Relaxed structures from a DFT study of an O vacancy in amorphous In-Ga-Zn oxide (In:Ga:Zn = 3:2:1)

They can include metastable forms and reference structures, such as a clean host or a free molecule. Learned potentials proposed many of the starting structures, and made any amorphous part.

A periodic cell (Ga24In36O101Zn12, charge +2), relaxed in HSE06:
173
Lattice="13.0718 0 0 0 13.0718 0 0 0 13.0718" pbc="T T T"
O 5.843 10.651 0.019
In 2.587 0.283 0.245
O 8.941 1.567 0.189
O 9.552 6.653 0.275
O 10.985 3.941 0.383
O 3.472 2.48 0.462
In 12.572 2.709 0.508
Ga 6.03 8.856 0.507
O 4.744 0.028 0.63
Ga 11.145 5.757 0.566
Zn 9.803 8.524 0.646
O 7.902 9.184 0.684
Zn 9.155 3.42 0.779
O 6.608 6.144 0.789
O 11.666 0.944 1.191
Ga 5.039 1.755 1.216
O 3.1 5.53 1.233
Ga 1.001 9.338 1.185
Ga 2.34 3.753 1.26
O 7.482 12.393 1.397
Ga 5.775 11.807 1.494
O 0.914 7.579 1.706
O 12.741 10.611 1.655
O 0.536 3.277 2.239
O 2.26 0.269 2.328
O 11.532 5.964 2.34
O 5.685 8.743 2.314
O 8.473 3.818 2.576
O 9.992 8.948 2.593
O 2.147 9.935 2.582
In 7.219 5.467 2.687
O 4.657 11.272 2.762
Ga 11.435 0.645 2.999
O 5.2 1.53 3.008
O 2.908 3.584 3.046
In 7.75 8.948 3.038
O 10.386 12.242 3.072
Zn 8.441 12.631 3.091
Ga 4.107 9.408 3.191
In 1.163 11.736 3.201
In 11.318 10.359 3.285
O 8.38 6.962 3.366
In 3.36 5.702 3.476
In 12.628 4.702 3.582
O 3.24 7.732 3.561
O 10.904 2.289 3.652
O 5.481 4.968 3.716
O 7.848 10.912 3.748
In 1.383 1.999 3.758
In 10.499 7.156 3.811
In 1.172 7.91 3.773
In 4.059 12.918 3.796
O 13.044 0.458 3.89
Ga 9.126 2.766 3.943
O 8.075 1.258 4.127
O 12.304 8.529 4.181
In 4.439 3 4.333
O 1.248 5.849 4.268
O 12.777 11.103 4.62
O 3.063 1.482 4.891
O 4.44 9.846 4.924
O 2.507 11.851 4.873
O 11.366 5.589 4.954
O 0.252 3.269 5.128
O 7.407 8.826 5.223
O 3.513 4.796 5.466
Ga 8.023 10.57 5.529
O 9.592 3.262 5.685
In 11.483 2.392 5.808
O 5.204 -0.001 5.858
In 6.965 1.236 5.855
In 5.565 5.257 5.94
Zn 2.87 10.144 5.897
Ga 12.687 12.471 5.934
O 9.998 7.564 5.954
Zn 5.641 8.957 6.026
Zn 12.757 9.486 5.955
O 5.494 2.973 6.13
O 11.087 0.333 6.159
In 1.51 4.933 6.217
O 7.552 5.483 6.178
Zn 8.103 7.307 6.224
O 9.725 10.419 6.218
O 5.001 7.224 6.427
O 1.545 8.923 6.413
O 7.71 12.262 6.39
In 2.97 0.035 6.506
Ga 11.421 6.404 6.622
O 0.917 0.503 6.669
O 12.531 11.088 7.18
Ga 5.851 11.908 7.247
In 8.671 4.182 7.297
O 12.901 5.416 7.316
O 12.124 8.107 7.309
In 9.741 12.208 7.255
O 3.885 11.318 7.391
O 7.772 2.233 7.522
O 6.376 10.152 7.469
O 2.137 3.646 7.734
In 10.17 8.885 7.696
O 11.943 2.509 7.927
In 4.166 3.155 7.918
O 10.267 5.533 7.949
Ga 4.197 6.846 7.978
In 0.906 2.025 8.06
O 2.432 6.53 8.137
O 3.232 1.222 8.175
O 4.985 5.127 8.175
O 8.182 8.051 8.218
In 0.967 8.212 8.353
O 6.335 12.918 8.771
In 11.842 4.495 8.902
O 10.356 10.642 8.912
O 9.199 0.152 8.962
Ga 6.917 1.604 9.01
Ga 3.602 10.622 9.049
Ga 12.165 11.133 8.958
O 7.987 4.784 9.267
In 6.707 9.165 9.321
O 5.468 2.643 9.439
Zn 9.032 6.684 9.433
O 5.171 7.582 9.423
In 10.745 1.376 9.498
O 12.206 12.893 9.488
O 2.66 9.142 9.639
O 2.355 11.847 9.667
Ga 2.859 0.512 9.814
O 10.455 7.949 9.832
O 13.043 9.766 9.829
O 10.31 3.364 9.863
In 1.874 5.44 9.871
In 6.188 5.681 9.865
O 0.361 6.915 9.867
Zn 7.832 12.138 9.871
O 1.2 1.378 10.06
O 5.093 10.505 10.122
O 0.321 4.012 10.152
O 7.877 2.022 10.58
O 2.925 3.612 10.557
Ga 8.697 3.693 10.612
Zn 9.799 9.639 10.6
O 7.986 10.317 10.647
O 7.6 6.903 10.935
Zn 3.777 8.117 10.876
In 12.194 8.032 11.085
Ga 12.989 0.353 11.152
O 3.955 0.782 11.225
In 1.508 10.523 11.183
Ga 1.379 2.981 11.307
In 4.682 2.845 11.392
O 5.381 4.811 11.519
O 11.418 1.303 11.569
O 2.8 6.468 11.557
O 7.014 12.695 11.642
In 4.897 11.931 11.677
O 0.096 11.853 12.023
Ga 7.45 1.298 12.266
O 8.404 4.346 12.263
O 10.892 9.31 12.268
O 2.931 11.511 12.411
O 0.959 1.501 12.51
O 12.38 6.496 12.513
O 4.881 8.009 12.484
O 1.042 8.934 12.462
Ga 7.97 6.117 12.556
O 10.005 11.877 12.724
In 8.04 11.138 12.814
O 6.122 2.353 12.94
O 1.148 4.142 12.888
Ga 10.417 0.553 12.964
In 4.61 6.02 12.951
In 1.312 6.492 13.049
Zn 11.747 10.939 12.976

A periodic cell (Ga24In36O101Zn12), relaxed in r2SCAN:
173
Lattice="13.0718 0 0 0 13.0718 0 0 0 13.0718" pbc="T T T"
O 5.647 10.806 0.068
O 3.569 2.766 0.211
In 2.183 12.704 0.222
O 9.002 1.556 0.293
O 2.302 10.59 0.317
In 12.584 2.668 0.366
O 10.979 3.918 0.433
O 9.442 6.68 0.355
Ga 11.049 5.749 0.517
Ga 5.838 9.011 0.484
O 4.391 13.062 0.485
Zn 9.676 8.575 0.621
O 7.734 9.229 0.74
Zn 9.144 3.437 0.753
O 6.501 6.13 0.861
Ga 4.82 1.738 1.11
Ga 1.145 9.412 1.144
O 11.726 0.922 1.236
Ga 2.297 3.725 1.172
O 2.97 5.535 1.249
O 7.295 12.425 1.45
O 1.044 7.661 1.724
O 12.753 10.557 1.689
Ga 5.489 12.011 1.653
O 0.545 3.23 2.145
O 1.92 0.177 2.213
O 11.554 6.03 2.256
O 5.515 8.881 2.302
O 8.593 4.01 2.524
O 9.824 9.052 2.56
In 7.137 5.468 2.73
O 5.334 1.495 2.794
O 2.984 3.377 2.914
Ga 11.452 0.667 3.043
In 7.631 9.104 3.038
O 2.154 9.753 2.953
O 10.331 12.29 3.087
Zn 8.353 12.689 3.083
Ga 3.92 9.007 3.236
In 11.289 10.384 3.234
In 12.5 4.558 3.45
In 1.253 11.664 3.355
In 3.31 5.453 3.457
O 8.257 7.027 3.45
In 1.465 1.882 3.635
O 11.029 2.435 3.593
O 5.435 4.901 3.717
In 10.452 7.181 3.677
Ga 9.239 2.882 3.791
O 3.227 7.451 3.81
O 8.201 1.372 3.939
In 1.08 7.83 3.85
O 7.592 11.079 3.9
O 12.993 0.477 4.062
O 1.159 5.699 4.106
O 12.13 8.514 4.118
In 4.592 12.007 4.125
In 4.564 2.694 4.275
O 12.733 11.108 4.638
O 4.472 9.92 4.738
O 11.19 5.463 4.829
O 3.049 1.397 4.879
O 0.239 3.224 5.071
O 2.546 11.678 5.088
O 7.292 8.866 5.17
O 3.484 4.525 5.445
Zn 8.003 7.16 5.621
O 9.447 3.137 5.654
Ga 7.897 10.607 5.659
In 11.483 2.442 5.839
In 7.56 1.665 5.884
O 9.877 7.54 5.851
Zn 12.591 9.561 5.906
Zn 2.793 9.863 5.893
Ga 12.697 12.586 5.906
O 5.799 2.879 5.969
In 1.456 4.732 6.015
In 5.49 5.143 5.963
O 1.317 8.624 5.991
O 11.057 0.407 6.121
O 7.532 5.404 6.072
Zn 5.563 9.052 6.105
O 5.047 12.761 6.056
O 9.631 10.441 6.223
O 5.104 7.185 6.278
Ga 11.32 6.402 6.431
O 7.906 12.657 6.363
In 2.94 0.114 6.547
O 0.867 0.592 6.763
O 13.016 5.733 7.076
O 11.919 8.186 7.205
O 12.379 11.177 7.159
In 8.756 4.357 7.324
O 6.677 10.444 7.272
In 9.885 12.213 7.298
Ga 6.285 12.253 7.296
O 3.921 9.271 7.46
In 9.967 8.855 7.66
O 8.066 2.423 7.772
O 10.408 5.518 7.83
O 11.949 2.669 7.932
O 1.99 3.937 7.871
Ga 4.199 7.298 7.857
In 0.717 7.646 7.916
O 3.177 1.489 8.141
O 4.88 5.281 8.113
In 0.939 2.118 8.207
In 4.023 3.358 8.23
O 8.1 8.114 8.338
O 2.525 6.758 8.356
O 3.062 11.984 8.414
O 6.547 0.03 8.881
Ga 3.723 10.363 8.94
O 10.321 10.615 8.917
O 9.379 0.191 9.02
In 11.961 4.736 9.01
Ga 12.15 11.104 8.98
Ga 6.993 1.804 9.113
O 8.084 4.995 9.328
O 5.719 3.069 9.429
O 5.208 7.666 9.442
In 6.742 9.276 9.377
In 10.827 1.538 9.539
O 12.217 12.882 9.532
Ga 3.051 0.301 9.712
O 0.059 6.541 9.685
Zn 8.898 6.842 9.67
In 1.904 5.347 9.83
In 6.125 5.713 9.795
O 10.43 7.946 9.851
O 12.998 9.776 9.896
O 5.267 10.655 9.948
O 10.442 3.55 10.004
O 2.715 9.302 10.03
Zn 8.055 12.24 9.974
O 1.375 1.185 10.063
O 0.401 3.724 10.066
O 3.041 3.563 10.412
Ga 8.769 3.823 10.638
Zn 9.827 9.682 10.639
O 4.502 0.906 10.704
O 8.019 2.109 10.665
O 8.036 10.396 10.749
Zn 3.756 7.993 10.893
Ga 13.067 0.315 11.145
O 7.465 7.005 11.056
In 12.197 7.999 11.053
O 2.802 12.104 11.219
Ga 1.556 2.834 11.292
In 1.499 10.336 11.341
In 4.81 2.891 11.396
O 5.405 4.901 11.534
O 2.722 6.389 11.539
In 5 12.11 11.547
O 11.49 1.317 11.633
O 7.139 12.75 11.676
O 0.142 11.861 12.146
Ga 7.525 1.348 12.331
O 8.372 4.405 12.3
O 10.834 9.297 12.303
O 12.28 6.343 12.395
O 0.74 8.636 12.373
O 1.031 1.421 12.505
Ga 7.838 6.148 12.627
O 4.75 7.998 12.563
O 1.138 4.086 12.757
O 10.001 11.856 12.827
In 7.961 11.201 12.922
Ga 10.47 0.523 13.024
O 6.131 2.283 12.964
In 4.524 5.979 13.004
Zn 11.751 10.881 13.038
In 1.202 6.518 13.05

A periodic cell (Ga24In36O101Zn12), relaxed in HSE06:
173
Lattice="13.0718 0 0 0 13.0718 0 0 0 13.0718" pbc="T T T"
In 1.205 6.543 -0.001
O 5.64 10.826 0.108
O 8.997 1.589 0.234
O 3.563 2.769 0.199
In 2.163 12.704 0.23
O 9.464 6.712 0.303
O 2.295 10.603 0.316
In 12.589 2.691 0.385
O 10.981 3.933 0.383
Ga 11.058 5.76 0.496
Ga 5.821 9.04 0.515
O 4.373 13.066 0.502
Zn 9.699 8.599 0.616
Zn 9.139 3.467 0.711
O 6.527 6.134 0.831
O 7.728 9.247 0.761
Ga 4.809 1.744 1.101
Ga 1.147 9.426 1.147
O 11.705 0.961 1.233
Ga 2.31 3.744 1.161
O 3.004 5.545 1.239
O 7.297 12.455 1.455
O 1.048 7.676 1.731
O 12.754 10.55 1.682
Ga 5.496 12.046 1.671
O 1.874 0.169 2.214
O 0.529 3.25 2.158
O 11.54 6.015 2.244
O 5.505 8.859 2.314
O 8.588 4.007 2.499
O 9.851 9.05 2.562
In 7.136 5.461 2.699
O 5.302 1.51 2.785
O 2.97 3.387 2.898
Ga 11.463 0.662 3.037
In 7.649 9.076 3.013
O 2.168 9.761 2.953
O 10.355 12.281 3.092
Zn 8.37 12.688 3.096
In 11.317 10.387 3.224
Ga 3.917 8.99 3.253
O 8.29 6.997 3.405
In 1.296 11.662 3.392
In 12.495 4.581 3.463
In 3.314 5.451 3.453
In 1.429 1.89 3.622
O 11.021 2.418 3.601
O 5.438 4.953 3.699
In 10.471 7.195 3.662
Ga 9.245 2.885 3.767
O 3.205 7.438 3.796
In 1.082 7.819 3.85
O 8.204 1.392 3.914
O 7.618 11.05 3.865
O 12.98 0.489 4.084
O 1.15 5.696 4.111
O 12.142 8.517 4.115
In 4.644 11.928 4.147
In 4.519 2.672 4.269
O 12.756 11.107 4.629
O 11.185 5.514 4.817
O 4.471 9.876 4.761
O 2.964 1.476 4.92
O 0.195 3.23 5.065
O 7.294 8.811 5.106
O 2.592 11.668 5.104
O 3.467 4.537 5.422
O 9.457 3.142 5.643
Zn 8.019 7.114 5.551
Ga 7.881 10.546 5.611
In 7.545 1.724 5.843
In 11.473 2.402 5.831
O 5.807 2.909 5.885
In 5.473 5.136 5.945
O 9.859 7.559 5.874
Zn 12.611 9.542 5.91
Zn 2.812 9.837 5.937
Ga 12.706 12.55 5.932
In 1.445 4.691 5.999
O 1.326 8.592 5.99
O 5.055 12.855 5.988
O 7.511 5.402 6.103
Zn 5.594 9.021 6.142
O 11.082 0.379 6.184
O 9.597 10.472 6.241
O 5.093 7.164 6.309
O 7.917 12.778 6.339
Ga 11.295 6.416 6.438
In 2.967 0.124 6.535
O 0.893 0.537 6.782
O 6.632 10.524 7.041
O 12.997 5.703 7.053
O 11.903 8.172 7.215
O 12.481 11.124 7.165
Ga 6.298 12.302 7.21
In 8.752 4.351 7.313
In 9.793 12.252 7.292
O 3.928 9.239 7.505
In 9.937 8.886 7.66
O 8.014 2.457 7.757
O 10.397 5.502 7.833
O 11.96 2.64 7.926
O 1.939 3.893 7.853
Ga 4.185 7.287 7.878
In 0.703 7.576 7.867
O 3.18 1.479 8.145
O 4.849 5.234 8.081
In 0.933 2.065 8.193
In 3.952 3.363 8.281
O 2.51 6.74 8.387
O 8.085 8.212 8.435
O 3.223 11.982 8.424
O 6.533 0.022 8.839
O 10.333 10.632 8.897
In 11.965 4.697 8.976
Ga 3.835 10.346 8.978
Ga 12.157 11.11 8.962
O 9.349 0.175 9.051
Ga 6.963 1.797 9.094
O 8.069 5.015 9.333
O 5.687 3.071 9.431
In 10.821 1.505 9.529
O 5.164 7.551 9.502
O 12.23 12.891 9.517
Zn 8.934 6.824 9.599
Ga 3.082 0.294 9.712
O 0.038 6.536 9.662
In 6.084 5.602 9.755
O 10.417 3.517 9.947
In 1.862 5.365 9.87
O 10.444 7.944 9.873
In 6.782 8.981 9.866
O 12.975 9.823 9.959
O 5.358 10.549 10.047
Zn 7.981 12.194 9.969
O 1.391 1.188 10.061
O 0.39 3.753 10.092
O 2.752 9.352 10.062
O 3.027 3.581 10.417
O 7.967 2.128 10.65
Ga 8.764 3.81 10.614
Zn 9.884 9.704 10.63
O 4.524 0.897 10.715
Zn 3.699 7.978 10.914
O 8.086 10.383 10.871
O 7.451 7.099 11.025
Ga 13.07 0.327 11.137
In 12.214 8.01 11.05
O 2.814 12.116 11.229
Ga 1.541 2.842 11.292
In 1.501 10.352 11.346
In 4.795 2.884 11.403
O 5.398 4.895 11.535
O 11.481 1.305 11.607
O 2.703 6.384 11.565
In 4.989 12.093 11.573
O 7.121 12.743 11.685
O 0.167 11.893 12.157
Ga 7.505 1.347 12.311
O 8.386 4.466 12.25
O 10.866 9.317 12.309
O 12.304 6.37 12.405
O 0.768 8.639 12.37
O 1.013 1.443 12.5
O 4.804 8.005 12.538
Ga 7.853 6.203 12.594
O 1.139 4.091 12.772
O 10.007 11.88 12.869
Ga 10.466 0.55 13.011
O 6.12 2.282 12.958
In 4.548 5.998 12.998
Zn 11.765 10.906 13.035
In 7.977 11.229 12.958

A periodic cell (Ga24In36O101Zn12), relaxed in r2SCAN:
173
Lattice="13.0718 0 0 0 13.0718 0 0 0 13.0718" pbc="T T T"
In 1.214 6.526 0.011
O 8.973 1.508 0.253
O 3.593 2.696 0.303
O 9.462 6.655 0.296
O 2.273 10.581 0.303
In 2.117 12.681 0.259
In 12.595 2.693 0.389
O 10.947 3.881 0.368
O 4.383 12.986 0.431
Ga 11.044 5.705 0.526
Ga 5.915 8.879 0.534
Zn 9.719 8.539 0.617
Zn 9.106 3.394 0.7
O 7.798 9.189 0.719
O 6.549 6.151 0.825
O 11.72 0.939 1.189
Ga 4.812 1.592 1.161
Ga 2.325 3.731 1.204
Ga 1.135 9.426 1.185
O 2.995 5.535 1.26
Ga 5.527 11.815 1.404
O 7.268 12.358 1.42
O 1.008 7.667 1.734
O 12.734 10.597 1.689
O 0.56 3.285 2.15
O 1.999 0.186 2.267
O 11.514 5.987 2.271
O 5.626 8.787 2.344
O 8.601 4.031 2.462
O 9.855 9.014 2.547
O 4.378 11.229 2.624
In 7.163 5.506 2.711
O 5.09 1.22 2.923
Ga 11.444 0.674 3.002
O 2.984 3.431 2.964
O 2.024 9.804 2.995
O 10.316 12.316 3
In 7.67 9.079 3.058
Zn 8.348 12.711 3.065
In 11.247 10.399 3.222
Ga 4.016 9.352 3.252
In 1.144 11.685 3.359
In 12.56 4.646 3.491
In 3.355 5.608 3.464
O 8.306 7.004 3.48
In 1.435 1.927 3.638
O 11.051 2.448 3.563
Ga 9.269 2.907 3.722
O 5.452 4.909 3.686
In 10.487 7.198 3.712
O 3.318 7.641 3.672
O 8.153 1.446 3.812
In 1.167 7.934 3.868
O 7.75 11.055 3.863
O 12.993 0.499 4.009
O 1.218 5.795 4.131
O 12.158 8.53 4.121
In 4.167 12.575 4.132
In 4.511 2.785 4.294
O 12.618 11.141 4.634
O 3.048 1.335 4.848
O 11.232 5.52 4.893
O 4.423 10.046 4.901
O 0.286 3.284 5.047
O 7.338 8.868 5.18
O 2.364 11.741 5.17
O 3.487 4.594 5.431
O 9.45 3.133 5.606
Ga 7.932 10.624 5.639
Zn 8.025 7.172 5.67
In 7.563 1.781 5.789
In 11.533 2.416 5.783
O 5.806 2.95 5.913
O 9.886 7.627 5.873
Zn 12.617 9.552 5.887
Zn 2.795 9.874 5.929
O 11.06 0.394 6.045
In 1.457 4.831 6.046
In 5.507 5.183 5.972
O 1.335 8.623 6.049
Ga 12.68 12.554 5.951
O 4.949 13.004 6.045
O 7.553 5.416 6.125
Zn 5.58 9.101 6.104
O 5.125 7.207 6.322
O 7.9 12.841 6.27
O 9.611 10.648 6.38
Ga 11.328 6.499 6.488
In 2.833 0.1 6.66
O 0.803 0.684 6.759
O 13.007 5.793 7.132
O 6.654 10.585 7.078
Ga 6.261 12.351 7.087
O 12.652 11.115 7.163
In 8.81 4.325 7.309
O 11.891 8.248 7.256
In 9.746 12.503 7.43
O 3.943 9.246 7.537
In 9.933 8.988 7.678
O 8.064 2.405 7.759
O 11.96 2.752 7.841
O 1.985 3.982 7.884
O 10.36 5.609 7.891
Ga 4.188 7.322 7.882
In 0.686 7.778 8.047
O 4.851 5.241 8.092
O 3.129 1.512 8.178
In 0.893 2.172 8.25
In 3.983 3.361 8.289
O 2.506 6.83 8.439
O 8.111 8.131 8.37
O 3.199 11.992 8.475
O 6.625 0.039 8.742
Ga 12.242 11.052 8.93
In 11.957 4.712 8.98
Ga 3.909 10.371 8.963
O 10.392 10.69 8.998
Ga 6.973 1.811 9.1
In 10.69 1.367 9.347
O 8.095 4.924 9.322
O 5.715 3.078 9.469
Zn 9.044 6.717 9.457
O 5.168 7.5 9.526
O 12.307 12.815 9.489
Ga 3.046 0.323 9.748
O 0.041 6.507 9.724
In 1.881 5.344 9.835
In 6.113 5.518 9.773
O 0.055 9.637 9.759
O 10.444 3.452 9.902
O 10.438 7.943 9.894
In 6.822 8.786 9.887
O 5.511 10.627 9.945
Zn 7.279 11.748 9.892
O 1.375 1.198 10.084
O 0.404 3.705 10.06
O 2.932 9.431 10.177
O 3.054 3.541 10.45
O 8.03 2.019 10.636
Ga 8.821 3.738 10.615
Zn 9.927 9.717 10.649
O 4.565 0.871 10.674
O 8.068 10.238 10.848
Zn 3.704 7.915 10.924
O 7.491 6.984 10.976
Ga 13.03 0.307 11.117
In 12.194 7.945 11.086
O 2.766 12.14 11.242
Ga 1.538 2.819 11.303
In 1.49 10.317 11.332
O 11.426 1.259 11.517
In 4.798 2.831 11.471
O 5.44 4.824 11.585
O 2.722 6.341 11.569
In 4.889 12.039 11.576
O 7.061 12.65 11.664
O 0.134 11.839 12.115
O 8.357 4.377 12.24
Ga 7.503 1.242 12.292
O 10.884 9.289 12.323
O 12.302 6.302 12.439
O 0.752 8.613 12.354
O 0.989 1.403 12.52
O 4.851 7.934 12.515
Ga 7.868 6.131 12.572
O 1.178 4.062 12.768
O 10.015 11.848 12.815
In 8.023 11.146 12.898
Ga 10.476 0.528 12.958
O 6.137 2.169 13.038
In 4.549 5.949 13.013
O 5.685 10.643 13.003
Zn 11.753 10.893 13.053

A periodic cell (Ga24In36O101Zn12), relaxed in HSE06:
173
Lattice="13.0718 0 0 0 13.0718 0 0 0 13.0718" pbc="T T T"
In 1.216 6.565 0.015
O 8.962 1.519 0.227
O 3.587 2.698 0.299
O 9.479 6.654 0.281
O 2.26 10.597 0.31
In 2.085 12.683 0.259
In 12.602 2.706 0.422
O 10.966 3.896 0.354
O 4.372 12.98 0.447
Ga 11.069 5.717 0.506
Ga 5.916 8.901 0.542
Zn 9.718 8.54 0.612
Zn 9.125 3.401 0.69
O 7.796 9.207 0.724
O 6.571 6.108 0.823
Ga 4.802 1.592 1.148
O 11.695 0.965 1.183
Ga 2.335 3.749 1.198
Ga 1.131 9.441 1.194
O 3.022 5.539 1.255
Ga 5.522 11.816 1.413
O 7.266 12.333 1.437
O 1.016 7.68 1.736
O 12.729 10.594 1.688
O 0.562 3.295 2.162
O 1.995 0.174 2.262
O 11.53 5.989 2.255
O 5.635 8.802 2.347
O 8.597 4.011 2.463
O 9.872 9.009 2.55
In 7.175 5.492 2.712
O 4.42 11.243 2.678
O 5.075 1.25 2.912
Ga 11.456 0.663 2.997
O 2.978 3.444 2.957
O 2.028 9.813 2.996
O 10.344 12.298 3.002
In 7.682 9.068 3.055
Zn 8.368 12.686 3.076
In 11.268 10.393 3.219
Ga 4.022 9.352 3.263
In 1.162 11.686 3.382
In 12.581 4.673 3.488
In 3.369 5.617 3.46
O 8.323 6.994 3.459
In 1.432 1.927 3.627
O 11.046 2.419 3.574
O 3.31 7.638 3.638
Ga 9.273 2.89 3.72
O 5.457 4.94 3.681
In 10.506 7.207 3.691
O 8.167 1.431 3.817
In 1.178 7.934 3.858
O 7.802 11.019 3.873
O 13.01 0.495 3.988
O 1.23 5.796 4.135
O 12.172 8.534 4.115
In 4.154 12.638 4.115
In 4.503 2.807 4.277
O 12.634 11.141 4.641
O 3.044 1.355 4.839
O 11.236 5.543 4.861
O 4.411 9.988 4.92
O 0.273 3.279 5.028
O 7.333 8.838 5.168
O 2.395 11.753 5.168
O 3.494 4.597 5.415
O 9.458 3.135 5.605
Zn 8.053 7.149 5.636
Ga 7.935 10.575 5.643
In 7.565 1.792 5.775
In 11.529 2.405 5.774
O 5.834 2.961 5.839
O 9.896 7.634 5.876
Zn 12.624 9.546 5.895
Zn 2.801 9.869 5.947
O 11.084 0.388 6.049
In 1.469 4.78 6.021
In 5.504 5.171 5.986
O 1.339 8.606 6.035
Ga 12.691 12.536 5.971
O 4.946 13.001 6.032
O 7.545 5.417 6.138
Zn 5.582 9.069 6.106
O 7.902 12.869 6.271
O 5.113 7.183 6.353
O 9.594 10.641 6.412
Ga 11.314 6.487 6.471
In 2.857 0.103 6.664
O 0.829 0.659 6.757
O 6.644 10.591 7.043
O 13.012 5.765 7.079
Ga 6.271 12.356 7.063
O 12.648 11.102 7.179
In 8.798 4.324 7.306
O 11.9 8.227 7.257
In 9.737 12.512 7.406
O 3.931 9.235 7.571
O 8.021 2.43 7.742
In 9.951 8.986 7.7
O 11.987 2.74 7.823
O 1.962 3.952 7.867
O 10.375 5.571 7.864
Ga 4.189 7.321 7.909
In 0.697 7.657 7.944
O 4.863 5.212 8.106
O 3.134 1.511 8.185
In 0.896 2.144 8.237
In 3.937 3.376 8.359
O 8.122 8.164 8.403
O 2.514 6.798 8.456
O 3.2 11.995 8.485
O 6.62 0.035 8.727
Ga 12.227 11.068 8.947
In 11.956 4.681 8.955
Ga 3.896 10.372 8.985
O 10.387 10.689 9.002
Ga 6.955 1.807 9.085
In 10.683 1.339 9.333
O 8.092 4.931 9.321
O 5.692 3.057 9.483
Zn 9.028 6.734 9.479
O 5.177 7.492 9.543
O 12.32 12.837 9.479
O 0.026 6.513 9.682
Ga 3.037 0.325 9.754
In 6.112 5.511 9.781
O 10.434 3.426 9.859
In 1.85 5.368 9.88
O 10.445 7.941 9.894
In 6.821 8.784 9.909
O 0.01 9.714 9.862
Zn 7.244 11.751 9.91
O 5.499 10.622 9.964
O 1.369 1.22 10.086
O 0.4 3.742 10.071
O 2.932 9.449 10.217
O 3.035 3.56 10.462
O 8.013 2.02 10.617
Ga 8.822 3.725 10.591
O 4.545 0.87 10.693
Zn 9.916 9.717 10.65
Zn 3.712 7.929 10.95
O 8.053 10.237 10.865
O 7.487 6.977 10.986
Ga 13.016 0.321 11.118
In 12.21 7.973 11.064
Ga 1.514 2.834 11.306
In 1.477 10.333 11.35
O 2.754 12.152 11.254
O 11.392 1.235 11.489
In 4.781 2.831 11.475
O 5.411 4.825 11.576
O 2.706 6.361 11.582
In 4.867 12.045 11.595
O 7.043 12.653 11.679
O 0.138 11.878 12.143
O 8.38 4.374 12.216
Ga 7.492 1.255 12.272
O 10.881 9.295 12.32
O 12.322 6.331 12.424
O 0.752 8.626 12.366
O 0.961 1.423 12.515
O 4.872 7.925 12.535
Ga 7.885 6.118 12.572
O 1.175 4.065 12.782
O 10.002 11.857 12.831
Ga 10.463 0.537 12.948
In 8.018 11.159 12.904
O 6.121 2.164 13.023
In 4.573 5.952 13.024
O 5.666 10.652 13.011
Zn 11.749 10.899 13.046
